Relaxed structures from a DFT study of atomic O adsorbed on α-cristobalite SiO2(101) with 2.4 OSiMe3 and 2.4 OH per nm²

They can include metastable forms and reference structures, such as a clean host or a free molecule. Learned potentials proposed many of the starting structures, and made any amorphous part.

A slab (C12H48O65Si36), relaxed in r2SCAN+rVV10 with the first 40 atoms held:
161
Lattice="12.8567 0 0 -2.0524 12.6918 0 0 0 29" pbc="T T F"
H 7.08 2.814 5
H 3.353 5.987 5
H -0.375 9.16 5
H 8.755 12.333 5
H 1.73 0.184 5.474
H 10.859 3.357 5.474
H 7.132 6.53 5.474
H 3.405 9.703 5.474
O 5.86 1.102 6.332
O 2.133 4.275 6.332
O 11.262 7.448 6.332
O 7.535 10.621 6.332
Si 6.589 2.542 6.355
Si 2.862 5.715 6.355
Si -0.866 8.888 6.355
Si 8.264 12.061 6.355
Si 2.254 0.294 6.843
O 9.267 0.518 6.773
Si 11.383 3.467 6.843
O 5.539 3.691 6.773
Si 7.656 6.64 6.843
O 1.812 6.864 6.773
Si 3.929 9.813 6.843
O 10.941 10.037 6.773
O 0 2.816 6.898
O 9.129 5.989 6.898
O 5.402 9.162 6.898
O 1.675 12.335 6.898
Si 5.232 0.017 7.345
O 2.383 1.84 7.29
Si 1.505 3.19 7.345
O 11.512 5.013 7.29
Si 10.634 6.363 7.345
O 7.785 8.186 7.29
Si 6.907 9.536 7.345
O 4.058 11.358 7.29
O 7.806 2.577 7.414
O 4.078 5.75 7.414
O 0.351 8.923 7.414
O 9.48 12.096 7.414
Si 9.103 1.723 7.836
Si 5.377 4.892 7.847
Si 1.647 8.066 7.844
O 10.411 2.671 7.866
O 6.681 5.845 7.865
O 2.956 9.014 7.866
Si 10.778 11.236 7.851
O -0.773 12.189 7.865
O 5.272 0.631 8.838
O 1.562 3.805 8.842
O 10.664 6.992 8.836
O 6.925 10.158 8.842
O 8.876 1.134 9.315
O 5.188 4.294 9.334
O 1.419 7.485 9.331
O 10.581 10.646 9.34
Si 4.843 0.19 10.329
O 0.489 1.886 10.255
Si 1.131 3.365 10.335
O 9.595 5.083 10.259
Si 10.245 6.563 10.335
O 5.865 8.236 10.262
Si 6.502 9.72 10.338
O 2.135 11.405 10.266
O 11.092 0.593 10.643
O 3.618 6.937 10.671
Si 9.594 1.172 10.756
O 7.367 3.777 10.765
Si 5.856 4.335 10.806
Si 2.119 7.517 10.785
O -0.113 10.111 10.774
Si -1.62 10.689 10.819
O 3.731 1.215 10.895
O 0.017 4.389 10.899
O 9.151 7.585 10.934
O 5.393 10.73 10.945
O 6.121 0.252 11.308
Si 12.552 0.901 11.268
O 2.39 3.414 11.344
Si 8.865 4.076 11.298
O 11.538 6.6 11.3
Si 5.088 7.238 11.274
O 7.777 9.778 11.318
Si 1.381 10.421 11.314
O 9.674 2.677 11.351
O 5.897 5.846 11.388
O 2.183 9.019 11.391
O -1.547 12.203 11.392
O 8.734 0.24 11.74
O 4.982 3.396 11.78
Si -0.089 5.701 11.837
O 1.268 6.578 11.78
O 10.347 9.782 11.808
Si 3.633 2.511 11.856
Si 9.001 8.889 11.888
Si 5.318 12.072 11.851
O 12.463 1.53 12.761
O 8.91 4.666 12.809
O 5.019 7.846 12.774
O 1.39 11.046 12.812
H 12.04 2.388 12.867
H 4.664 8.732 12.896
H 1.082 11.951 12.931
H 8.56 5.546 12.978
H -0.355 8.44 13.077
O 3.413 1.999 13.366
O -0.322 5.233 13.357
O 8.709 8.429 13.386
O 5.129 11.709 13.404
H 7.721 2.124 13.584
H 6.015 1.809 13.9
H 3.526 5.05 14.012
C -0.671 8.559 14.117
H -1.374 9.388 14.162
H 9.892 0.195 14.335
C 7.018 1.727 14.321
H 6.315 9.898 14.449
H 0.831 3.415 14.45
H 5.045 4.295 14.498
O 11.522 7.388 14.59
H 0.203 8.798 14.73
Si 3.18 2.731 14.847
C 3.991 4.407 14.765
Si -0.543 5.972 14.823
H 7.271 6.073 14.825
Si 5.414 12.659 14.752
H 1.776 6.837 14.888
H 5.735 8.343 15.04
Si 8.202 8.348 14.959
H 0.933 1.777 15.084
H 7.078 2.379 15.197
C 1.354 2.782 15.167
H 10.427 4.455 15.224
H 8.998 6.009 15.23
C 6.511 9.098 15.163
C 7.223 12.622 15.198
C 8.07 6.549 15.403
C 1.107 6.336 15.592
H 7.55 11.649 15.564
H 3.942 4.933 15.721
H 9.593 10.272 15.677
C 11.247 4.846 15.829
H 3.317 11.859 15.764
H 1.604 5.427 15.927
H 9.477 0.666 15.982
H 5.027 1.641 16.127
H 10.347 8.738 16.14
C 9.398 9.265 16.054
C 4.356 11.925 16.091
H 3.555 0.666 16.151
C 3.942 1.688 16.181
H 1.152 3.151 16.175
H 11.829 3.994 16.182
H 6.424 9.517 16.169
H 4.695 10.913 16.321
H 7.808 6.434 16.459
H 0.982 6.99 16.459
H 10.826 5.354 16.698
H 4.386 12.51 17.013
H 8.969 9.37 17.055
H 3.673 2.106 17.155

A slab (C12H48O65Si36), relaxed in r2SCAN+rVV10 with the first 40 atoms held:
161
Lattice="12.8567 0 0 -2.0524 12.6918 0 0 0 29" pbc="T T F"
H 7.08 2.814 5
H 3.353 5.987 5
H -0.375 9.16 5
H 8.755 12.333 5
H 1.73 0.184 5.474
H 10.859 3.357 5.474
H 7.132 6.53 5.474
H 3.405 9.703 5.474
O 5.86 1.102 6.332
O 2.133 4.275 6.332
O 11.262 7.448 6.332
O 7.535 10.621 6.332
Si 6.589 2.542 6.355
Si 2.862 5.715 6.355
Si -0.866 8.888 6.355
Si 8.264 12.061 6.355
Si 2.254 0.294 6.843
O 9.267 0.518 6.773
Si 11.383 3.467 6.843
O 5.539 3.691 6.773
Si 7.656 6.64 6.843
O 1.812 6.864 6.773
Si 3.929 9.813 6.843
O 10.941 10.037 6.773
O 0 2.816 6.898
O 9.129 5.989 6.898
O 5.402 9.162 6.898
O 1.675 12.335 6.898
Si 5.232 0.017 7.345
O 2.383 1.84 7.29
Si 1.505 3.19 7.345
O 11.512 5.013 7.29
Si 10.634 6.363 7.345
O 7.785 8.186 7.29
Si 6.907 9.536 7.345
O 4.058 11.358 7.29
O 7.806 2.577 7.414
O 4.078 5.75 7.414
O 0.351 8.923 7.414
O 9.48 12.096 7.414
Si 9.103 1.723 7.835
Si 5.377 4.892 7.847
Si 1.647 8.066 7.843
O 10.411 2.671 7.866
O 6.681 5.845 7.865
O 2.956 9.014 7.866
Si 10.778 11.236 7.851
O -0.773 12.189 7.865
O 5.273 0.63 8.839
O 1.563 3.803 8.843
O 10.665 6.992 8.836
O 6.925 10.158 8.842
O 8.876 1.134 9.314
O 5.189 4.294 9.335
O 1.419 7.484 9.33
O 10.581 10.645 9.34
Si 4.839 0.191 10.328
O 0.483 1.888 10.255
Si 1.128 3.366 10.335
O 9.589 5.086 10.258
Si 10.242 6.564 10.334
O 5.859 8.238 10.26
Si 6.499 9.721 10.338
O 2.128 11.407 10.265
O 11.09 0.591 10.648
O 3.615 6.933 10.673
Si 9.592 1.173 10.756
O 7.365 3.775 10.771
Si 5.855 4.336 10.807
Si 2.117 7.517 10.784
O -0.116 10.107 10.778
Si -1.622 10.688 10.819
O 3.729 1.219 10.89
O 0.015 4.393 10.895
O 9.148 7.588 10.929
O 5.39 10.733 10.944
O 6.114 0.251 11.312
Si 12.551 0.9 11.269
O 9.674 2.679 11.35
O 2.385 3.413 11.348
Si 8.864 4.078 11.298
O 11.532 6.6 11.303
Si 5.085 7.238 11.273
O 7.771 9.777 11.322
Si 1.379 10.421 11.313
O 5.898 5.848 11.386
O 2.185 9.02 11.388
O -1.547 12.203 11.39
O 8.729 0.245 11.74
O 4.978 3.4 11.781
Si -0.093 5.702 11.837
O 1.262 6.583 11.78
O 10.341 9.785 11.809
Si 3.631 2.512 11.856
Si 8.997 8.889 11.888
Si 5.315 12.073 11.851
O 12.465 1.527 12.763
O 8.913 4.667 12.809
O 5.016 7.848 12.773
O 1.392 11.046 12.812
H 12.055 2.39 12.871
H 4.657 8.733 12.895
H 1.09 11.952 12.931
H 8.57 5.551 12.979
H -0.326 8.433 13.11
O 3.415 1.995 13.365
O -0.323 5.23 13.355
O 8.709 8.422 13.384
O 5.131 11.71 13.405
H 7.744 2.13 13.593
H 6.037 1.815 13.906
H 3.545 5.044 14.033
C -0.687 8.554 14.134
H -1.407 9.37 14.142
H 9.909 0.182 14.308
C 7.04 1.728 14.327
H 0.841 3.414 14.452
H 5.058 4.279 14.52
H 6.311 9.893 14.453
O 11.509 7.376 14.592
C 4.003 4.393 14.783
Si -0.547 5.963 14.823
H 7.272 6.064 14.821
H 0.156 8.816 14.779
Si 5.433 12.659 14.75
Si 3.186 2.718 14.851
H 1.76 6.854 14.89
H 5.733 8.333 15.034
Si 8.201 8.341 14.958
H 0.935 1.775 15.086
H 7.1 2.376 15.207
C 1.36 2.778 15.169
H 10.421 4.447 15.225
H 8.996 6.002 15.242
C 6.508 9.089 15.162
C 7.247 12.613 15.178
C 8.067 6.542 15.403
H 7.572 11.639 15.543
C 1.101 6.336 15.591
H 3.951 4.91 15.743
H 9.596 10.262 15.68
C 11.249 4.829 15.826
H 3.347 11.863 15.79
H 1.611 5.429 15.912
H 9.513 0.657 15.958
H 3.544 0.647 16.148
H 5.024 1.609 16.122
C 9.393 9.257 16.058
C 4.389 11.931 16.104
C 3.94 1.664 16.179
H 1.159 3.148 16.177
H 11.832 3.971 16.163
H 10.339 8.727 16.154
H 6.42 9.501 16.17
H 4.729 10.921 16.338
H 7.796 6.432 16.457
H 0.971 6.978 16.466
H 10.838 5.328 16.705
H 4.429 12.523 17.021
H 8.956 9.367 17.054
H 3.677 2.085 17.154

A slab (C12H48O65Si36), relaxed in r2SCAN+rVV10 with the first 40 atoms held:
161
Lattice="12.8567 0 0 -2.0524 12.6918 0 0 0 29" pbc="T T F"
H 7.08 2.814 5
H 3.353 5.987 5
H -0.375 9.16 5
H 8.755 12.333 5
H 1.73 0.184 5.474
H 10.859 3.357 5.474
H 7.132 6.53 5.474
H 3.405 9.703 5.474
O 5.86 1.102 6.332
O 2.133 4.275 6.332
O 11.262 7.448 6.332
O 7.535 10.621 6.332
Si 6.589 2.542 6.355
Si 2.862 5.715 6.355
Si -0.866 8.888 6.355
Si 8.264 12.061 6.355
Si 2.254 0.294 6.843
O 9.267 0.518 6.773
Si 11.383 3.467 6.843
O 5.539 3.691 6.773
Si 7.656 6.64 6.843
O 1.812 6.864 6.773
Si 3.929 9.813 6.843
O 10.941 10.037 6.773
O 0 2.816 6.898
O 9.129 5.989 6.898
O 5.402 9.162 6.898
O 1.675 12.335 6.898
Si 5.232 0.017 7.345
O 2.383 1.84 7.29
Si 1.505 3.19 7.345
O 11.512 5.013 7.29
Si 10.634 6.363 7.345
O 7.785 8.186 7.29
Si 6.907 9.536 7.345
O 4.058 11.358 7.29
O 7.806 2.577 7.414
O 4.078 5.75 7.414
O 0.351 8.923 7.414
O 9.48 12.096 7.414
Si 9.102 1.72 7.842
Si 5.376 4.892 7.85
Si 1.648 8.069 7.841
O 10.409 2.671 7.866
O 6.681 5.846 7.866
O 2.958 9.013 7.865
Si 10.779 11.237 7.855
O -0.772 12.189 7.864
O 5.319 0.62 8.84
O 1.525 3.812 8.839
O 10.666 6.996 8.832
O 6.942 10.14 8.846
O 8.868 1.135 9.322
O 5.166 4.318 9.343
O 1.409 7.504 9.328
O 10.582 10.668 9.355
O 0.261 1.989 10.232
O 9.384 5.215 10.246
Si 4.748 0.298 10.311
Si 0.982 3.435 10.312
Si 10.136 6.648 10.315
O 5.803 8.269 10.317
Si 6.456 9.744 10.325
O 2.054 11.509 10.309
O 3.594 1.381 10.643
O 5.277 10.877 10.629
O 10.955 0.585 10.836
Si 9.489 1.251 10.803
Si 5.751 4.363 10.849
O -0.099 4.524 10.816
O 3.546 6.969 10.756
Si 2.054 7.584 10.804
O 9.08 7.772 10.796
O 7.253 3.771 10.882
O -0.169 10.184 10.887
Si -1.67 10.772 10.857
Si 12.451 0.978 11.314
O 9.643 2.795 11.276
Si 8.769 4.152 11.302
Si 5.021 7.275 11.335
O 5.891 0.489 11.439
O 2.196 3.457 11.377
O 5.824 5.876 11.429
O 11.367 6.652 11.359
O 2.146 9.096 11.372
O 7.637 9.864 11.408
Si 1.347 10.502 11.367
O -1.601 12.305 11.375
O 8.52 0.47 11.816
Si 3.471 2.539 11.766
O 4.795 3.471 11.793
Si -0.203 5.785 11.825
O 1.131 6.697 11.777
O 10.24 9.913 11.846
Si 8.923 8.978 11.866
O 5.042 10.902 12.096
Si 5.055 12.567 12.296
O 12.476 1.634 12.797
O 8.875 4.733 12.814
O 4.979 7.905 12.828
H 12.182 2.544 12.909
H 4.714 8.831 12.896
O 1.421 11.112 12.867
H 8.401 5.544 13.024
H 1.181 12.036 13.004
O 3.256 1.826 13.19
O -0.372 5.275 13.343
O 8.688 8.369 13.329
H -0.046 8.364 13.663
O 6.948 0.13 13.868
H 11.096 8.04 13.93
H 6.362 10.009 13.982
H 10.184 0.972 14.094
H 6.57 6.261 14.138
H 7.797 11.94 14.14
C -0.767 7.936 14.365
H 8.022 2.985 14.451
H 3.78 4.613 14.471
H 5.23 3.636 14.639
C 9.737 0.179 14.697
H 0.969 3.284 14.684
H 2.12 6.551 14.685
Si 3.202 2.231 14.803
Si -0.315 6.173 14.755
Si 7.919 8.247 14.796
C 6.567 9.524 14.937
C 4.218 3.777 15.022
C 7.229 6.525 14.969
Si 7.964 0.589 15.118
H 0.845 1.59 15.146
H 8 5.759 15.079
H 4.871 0.483 15.299
C 1.428 2.501 15.291
H -0.731 8.548 15.27
H 5.639 9.069 15.287
C 7.828 2.427 15.37
C 1.418 6.182 15.437
H 10.351 5.295 15.476
H 10.332 0.095 15.612
H 1.187 12.596 15.618
C 3.902 0.769 15.71
H 6.855 10.296 15.65
H 6.847 2.714 15.751
H 1.757 5.203 15.771
C 11.354 5.323 15.908
H 6.614 6.482 15.873
H 9.662 9.525 15.999
H 8.573 2.749 16.104
H 4.288 4.077 16.071
H 11.671 4.29 16.071
C 9.166 8.562 16.141
H 9.934 7.789 16.191
H 1.353 2.795 16.342
H 1.468 6.863 16.292
H 4.964 11.39 16.429
C 5.308 12.401 16.649
H 4.024 0.977 16.776
H 11.298 5.813 16.883
H 6.528 0.251 17.102
H 8.655 8.59 17.108
H 6.103 12.332 17.395

A slab (C12H48O65Si36), relaxed in r2SCAN+rVV10 with the first 40 atoms held:
161
Lattice="12.8567 0 0 -2.0524 12.6918 0 0 0 29" pbc="T T F"
H 7.08 2.814 5
H 3.353 5.987 5
H -0.375 9.16 5
H 8.755 12.333 5
H 1.73 0.184 5.474
H 10.859 3.357 5.474
H 7.132 6.53 5.474
H 3.405 9.703 5.474
O 5.86 1.102 6.332
O 2.133 4.275 6.332
O 11.262 7.448 6.332
O 7.535 10.621 6.332
Si 6.589 2.542 6.355
Si 2.862 5.715 6.355
Si -0.866 8.888 6.355
Si 8.264 12.061 6.355
Si 2.254 0.294 6.843
O 9.267 0.518 6.773
Si 11.383 3.467 6.843
O 5.539 3.691 6.773
Si 7.656 6.64 6.843
O 1.812 6.864 6.773
Si 3.929 9.813 6.843
O 10.941 10.037 6.773
O 0 2.816 6.898
O 9.129 5.989 6.898
O 5.402 9.162 6.898
O 1.675 12.335 6.898
Si 5.232 0.017 7.345
O 2.383 1.84 7.29
Si 1.505 3.19 7.345
O 11.512 5.013 7.29
Si 10.634 6.363 7.345
O 7.785 8.186 7.29
Si 6.907 9.536 7.345
O 4.058 11.358 7.29
O 7.806 2.577 7.414
O 4.078 5.75 7.414
O 0.351 8.923 7.414
O 9.48 12.096 7.414
Si 9.104 1.722 7.835
Si 5.377 4.892 7.847
Si 1.649 8.069 7.84
O 10.411 2.672 7.866
O 6.681 5.845 7.866
O 2.957 9.016 7.865
Si 10.778 11.235 7.853
O -0.774 12.19 7.865
O 5.273 0.638 8.834
O 1.525 3.805 8.848
O 10.677 6.997 8.829
O 6.934 10.143 8.85
O 8.884 1.122 9.31
O 5.179 4.294 9.332
O 1.43 7.488 9.326
O 10.585 10.642 9.344
O 9.574 5.091 10.229
O 2.095 11.418 10.234
Si 4.812 0.199 10.315
O 0.449 1.907 10.284
Si 10.23 6.567 10.318
O 5.85 8.244 10.285
Si 6.494 9.725 10.348
Si 1.102 3.384 10.351
O 11.076 0.567 10.687
O 3.619 6.934 10.695
Si 9.585 1.173 10.758
O 7.359 3.76 10.753
Si 5.85 4.326 10.802
Si 2.125 7.534 10.78
O -0.122 10.096 10.801
Si -1.626 10.681 10.829
O 3.703 1.234 10.864
O 9.127 7.605 10.873
O 5.389 10.756 10.926
O 0.005 4.406 10.958
O 6.075 0.252 11.315
Si 12.542 0.893 11.291
O 9.688 2.688 11.321
O 2.379 3.432 11.338
Si 8.86 4.075 11.27
O 11.506 6.611 11.301
Si 5.09 7.229 11.292
Si 1.379 10.431 11.306
O 5.907 5.838 11.384
O 2.206 9.041 11.371
O 7.749 9.774 11.361
O -1.548 12.199 11.391
O 8.686 0.281 11.744
Si 3.614 2.517 11.845
O 4.971 3.394 11.779
O 1.253 6.617 11.769
O 10.327 9.78 11.814
Si 5.287 12.088 11.842
Si -0.105 5.747 11.861
Si 8.991 8.872 11.876
O 12.469 1.501 12.794
O 8.907 4.667 12.777
O 5.042 7.808 12.807
O 1.426 11.07 12.796
H 12.121 2.391 12.91
H 1.066 11.954 12.925
H 8.417 5.471 12.972
H 4.651 8.674 12.958
O 3.382 1.988 13.345
O -0.321 5.38 13.411
O 8.751 8.335 13.363
O 5.1 11.704 13.391
H -0.022 8.461 13.509
H 7.734 2.088 13.698
H 8.279 12.174 13.83
H 6.016 1.773 13.901
H 11.132 8.169 13.866
H 3.801 4.974 14.124
H 6.392 9.832 14.118
H 9.965 1.182 14.186
H 6.744 6.141 14.264
C -0.717 8.092 14.269
C 6.99 1.671 14.382
H 0.894 3.588 14.406
C 10.082 0.188 14.63
H 2.188 6.784 14.648
H 5.2 4.039 14.652
Si -0.244 6.363 14.764
Si 5.322 12.589 14.782
Si 3.166 2.677 14.851
C 4.152 4.258 14.872
Si 8.052 8.155 14.858
H 0.842 1.937 15.029
H 8.271 5.648 15.043
C 7.474 6.393 15.041
C 6.599 9.292 15.041
C 1.344 2.902 15.125
H -0.643 8.771 15.122
H 10.909 0.221 15.34
H 6.997 2.292 15.282
H 5.701 8.732 15.309
O 6.863 12.469 15.322
C 1.493 6.453 15.424
H 10.45 5.524 15.62
H 3.245 11.685 15.724
H 4.111 4.753 15.845
H 1.854 5.507 15.823
H 6.791 10.04 15.81
H 3.336 0.506 16.023
C 11.474 5.561 15.996
H 6.947 6.298 15.995
H 9.682 9.6 16.015
H 4.868 1.38 16.119
C 3.786 1.495 16.14
H 1.151 3.285 16.13
C 4.27 11.8 16.078
H 11.795 4.532 16.172
H 1.527 7.192 16.23
H 10.159 7.907 16.184
C 9.307 8.584 16.162
H 4.659 10.807 16.306
H 11.468 6.08 16.957
H 4.253 12.377 17.004
H 3.51 1.862 17.133
H 8.824 8.551 17.142

A slab (C12H48O65Si36), relaxed in r2SCAN+rVV10 with the first 40 atoms held:
161
Lattice="12.8567 0 0 -2.0524 12.6918 0 0 0 29" pbc="T T F"
H 7.08 2.814 5
H 3.353 5.987 5
H -0.375 9.16 5
H 8.755 12.333 5
H 1.73 0.184 5.474
H 10.859 3.357 5.474
H 7.132 6.53 5.474
H 3.405 9.703 5.474
O 5.86 1.102 6.332
O 2.133 4.275 6.332
O 11.262 7.448 6.332
O 7.535 10.621 6.332
Si 6.589 2.542 6.355
Si 2.862 5.715 6.355
Si -0.866 8.888 6.355
Si 8.264 12.061 6.355
Si 2.254 0.294 6.843
O 9.267 0.518 6.773
Si 11.383 3.467 6.843
O 5.539 3.691 6.773
Si 7.656 6.64 6.843
O 1.812 6.864 6.773
Si 3.929 9.813 6.843
O 10.941 10.037 6.773
O 0 2.816 6.898
O 9.129 5.989 6.898
O 5.402 9.162 6.898
O 1.675 12.335 6.898
Si 5.232 0.017 7.345
O 2.383 1.84 7.29
Si 1.505 3.19 7.345
O 11.512 5.013 7.29
Si 10.634 6.363 7.345
O 7.785 8.186 7.29
Si 6.907 9.536 7.345
O 4.058 11.358 7.29
O 7.806 2.577 7.414
O 4.078 5.75 7.414
O 0.351 8.923 7.414
O 9.48 12.096 7.414
Si 9.1 1.722 7.837
Si 5.376 4.891 7.85
Si 1.648 8.069 7.831
O 10.411 2.667 7.868
O 6.682 5.844 7.865
O 2.956 9.016 7.866
Si 10.779 11.234 7.854
O -0.776 12.193 7.865
O 5.254 0.634 8.843
O 1.519 3.808 8.847
O 10.706 6.976 8.837
O 6.967 10.159 8.838
O 8.841 1.14 9.316
O 5.183 4.304 9.341
O 1.415 7.463 9.3
O 10.606 10.632 9.345
O 9.549 5.094 10.243
O 5.82 8.267 10.217
Si 4.803 0.234 10.345
O 0.429 1.921 10.284
Si 1.075 3.401 10.347
Si 10.223 6.564 10.318
Si 6.488 9.734 10.319
O 2.052 11.471 10.277
O 11.04 0.584 10.63
O 3.609 6.907 10.667
Si 2.124 7.533 10.742
Si 9.548 1.18 10.761
O 7.336 3.769 10.791
Si 5.84 4.373 10.819
O 9.121 7.631 10.812
Si -1.629 10.692 10.841
O 3.738 1.307 10.916
O -0.03 4.43 10.934
O -0.125 10.117 10.878
O 5.382 10.78 10.854
Si 5.075 7.265 11.249
O 6.08 0.259 11.334
Si 12.493 0.903 11.261
O 9.656 2.689 11.348
O 2.338 3.465 11.347
Si 8.839 4.086 11.296
O 2.24 9.049 11.285
Si 1.398 10.434 11.343
O 5.926 5.897 11.362
O 11.455 6.601 11.36
O 7.721 9.764 11.361
O -1.594 12.217 11.386
O 1.225 6.648 11.735
O 8.683 0.274 11.768
O 4.935 3.498 11.822
Si 8.98 8.87 11.843
O 10.309 9.794 11.824
Si 5.285 12.066 11.83
Si 3.596 2.601 11.877
Si -0.115 5.757 11.861
O 5.002 7.906 12.737
O 12.351 1.522 12.759
H 11.835 2.331 12.842
O 8.894 4.691 12.8
H 4.617 8.782 12.841
H 8.606 5.598 12.943
O 1.537 10.968 12.852
H 0.994 11.707 13.206
O 8.742 8.261 13.304
O 5.112 11.571 13.349
O 3.367 2.185 13.413
O -0.244 5.393 13.427
H 7.461 1.975 13.849
H 0.793 8.51 13.782
H 2.768 6.436 13.946
H 5.759 1.553 14.032
O 2.049 0.061 14.058
H -0.92 8.211 14.083
H -0.984 10.963 14.169
H 0.677 3.193 14.315
H 10.845 12.392 14.422
C 6.74 1.471 14.501
C 0.089 8.05 14.476
H 9.698 0.074 14.563
Si 2.504 1.544 14.641
C -1.035 11.951 14.629
H 2.528 4.877 14.731
Si 0.425 6.229 14.715
H 6.382 9.571 14.677
C 2.266 5.936 14.777
Si 5.217 12.401 14.791
Si 8.464 8.265 14.934
H 6.024 7.884 15.011
C 1.043 2.571 15.131
H 9.752 6.149 15.136
H 8.019 5.847 15.225
C 6.691 8.707 15.269
H 9.482 10.49 15.266
H 6.71 2.032 15.439
H 0.17 8.588 15.425
C 6.991 12.421 15.368
H 0.215 1.938 15.46
C 8.81 6.537 15.53
H 3.133 11.313 15.54
H 10.647 9.219 15.646
H 2.682 6.342 15.704
C 9.599 9.509 15.731
H 7.337 11.441 15.696
H -0.901 11.836 15.709
H 4.454 0.699 15.921
H 1.314 3.222 15.964
C 4.13 11.45 15.966
C 3.602 1.345 16.117
H 4.552 10.457 16.133
H 9.159 0.421 16.207
H -0.728 4.576 16.172
C -0.419 5.618 16.264
H 6.553 8.949 16.326
H 3.98 2.319 16.437
H 11.55 6.211 16.491
H 8.863 6.503 16.621
H 9.366 9.617 16.794
H 4.03 11.941 16.936
H 3.038 0.921 16.952
H 0.253 5.695 17.123

A slab (C12H48O65Si36), relaxed in r2SCAN+rVV10 with the first 40 atoms held:
161
Lattice="12.8567 0 0 -2.0524 12.6918 0 0 0 29" pbc="T T F"
H 7.08 2.814 5
H 3.353 5.987 5
H -0.375 9.16 5
H 8.755 12.333 5
H 1.73 0.184 5.474
H 10.859 3.357 5.474
H 7.132 6.53 5.474
H 3.405 9.703 5.474
O 5.86 1.102 6.332
O 2.133 4.275 6.332
O 11.262 7.448 6.332
O 7.535 10.621 6.332
Si 6.589 2.542 6.355
Si 2.862 5.715 6.355
Si -0.866 8.888 6.355
Si 8.264 12.061 6.355
Si 2.254 0.294 6.843
O 9.267 0.518 6.773
Si 11.383 3.467 6.843
O 5.539 3.691 6.773
Si 7.656 6.64 6.843
O 1.812 6.864 6.773
Si 3.929 9.813 6.843
O 10.941 10.037 6.773
O 0 2.816 6.898
O 9.129 5.989 6.898
O 5.402 9.162 6.898
O 1.675 12.335 6.898
Si 5.232 0.017 7.345
O 2.383 1.84 7.29
Si 1.505 3.19 7.345
O 11.512 5.013 7.29
Si 10.634 6.363 7.345
O 7.785 8.186 7.29
Si 6.907 9.536 7.345
O 4.058 11.358 7.29
O 7.806 2.577 7.414
O 4.078 5.75 7.414
O 0.351 8.923 7.414
O 9.48 12.096 7.414
Si 9.1 1.722 7.837
Si 5.376 4.891 7.849
Si 1.648 8.069 7.831
O 10.411 2.667 7.868
O 6.682 5.844 7.865
O 2.956 9.016 7.866
Si 10.779 11.234 7.854
O -0.776 12.193 7.865
O 5.254 0.634 8.843
O 1.52 3.808 8.846
O 10.705 6.976 8.837
O 6.967 10.159 8.838
O 8.842 1.14 9.316
O 5.184 4.304 9.341
O 1.415 7.463 9.3
O 10.606 10.632 9.345
O 9.553 5.093 10.243
O 5.822 8.266 10.216
Si 4.805 0.234 10.345
O 0.434 1.919 10.285
Si 1.078 3.401 10.347
Si 10.225 6.563 10.318
Si 6.49 9.733 10.32
O 2.056 11.47 10.28
O 11.043 0.585 10.628
O 3.611 6.907 10.664
Si 2.126 7.532 10.742
Si 9.551 1.179 10.76
O 7.339 3.77 10.79
Si 5.843 4.373 10.818
O 9.122 7.628 10.815
Si -1.628 10.691 10.84
O 3.74 1.306 10.919
O -0.028 4.428 10.934
O -0.123 10.116 10.875
O 5.384 10.777 10.858
Si 5.076 7.264 11.248
O 6.084 0.26 11.333
Si 12.496 0.902 11.261
O 9.657 2.688 11.348
O 2.342 3.466 11.346
Si 8.841 4.086 11.296
O 2.241 9.047 11.286
Si 1.4 10.433 11.343
O 5.927 5.897 11.362
O 11.459 6.601 11.358
O 7.724 9.762 11.361
O -1.593 12.215 11.387
O 1.228 6.645 11.735
O 8.687 0.271 11.767
O 4.938 3.497 11.822
Si 8.983 8.869 11.844
O 10.312 9.791 11.823
Si 5.287 12.066 11.83
Si 3.599 2.601 11.878
Si -0.113 5.756 11.86
O 5.002 7.906 12.736
O 12.352 1.52 12.76
H 11.838 2.329 12.843
O 8.896 4.691 12.8
H 4.613 8.78 12.84
H 8.609 5.599 12.941
O 1.536 10.964 12.853
H 0.997 11.707 13.208
O 8.746 8.262 13.306
O 3.369 2.189 13.414
O -0.243 5.391 13.425
O 5.112 11.575 13.351
H 7.469 1.981 13.841
H 0.767 8.507 13.777
H 5.767 1.563 14.033
H 2.762 6.449 13.953
O 2.059 0.063 14.067
H -0.942 8.202 14.095
H -0.97 10.964 14.187
H 0.682 3.197 14.312
H -2.002 12.392 14.427
C 6.75 1.48 14.498
C 0.071 8.045 14.479
H 9.706 0.079 14.553
Si 2.509 1.551 14.644
C -1.025 11.954 14.64
H 2.529 4.889 14.736
Si 0.418 6.227 14.717
H 6.38 9.565 14.68
C 2.261 5.946 14.782
Si 5.225 12.409 14.79
Si 8.466 8.268 14.936
H 6.028 7.876 15.007
C 1.044 2.575 15.129
H 9.772 6.164 15.144
H 8.041 5.846 15.233
C 6.692 8.7 15.269
H 9.481 10.497 15.257
H 6.725 2.043 15.435
H 0.159 8.586 15.426
C 7 12.425 15.36
H 0.215 1.94 15.452
C 8.826 6.544 15.536
H 3.14 11.329 15.552
H 2.672 6.354 15.71
H 10.643 9.23 15.659
C 9.594 9.52 15.732
H 7.346 11.443 15.683
H -0.894 11.847 15.722
H 4.464 0.719 15.926
H 1.309 3.225 15.964
C 4.14 11.465 15.972
C 3.609 1.362 16.12
H 12.065 4.582 16.134
H 4.56 10.471 16.14
H 9.174 0.423 16.2
C -0.425 5.601 16.262
H 6.551 8.938 16.327
H 3.983 2.339 16.436
H 11.582 6.229 16.533
H 8.88 6.513 16.628
H 9.351 9.638 16.792
H 4.046 11.959 16.942
H 3.048 0.939 16.958
H 0.267 5.604 17.108
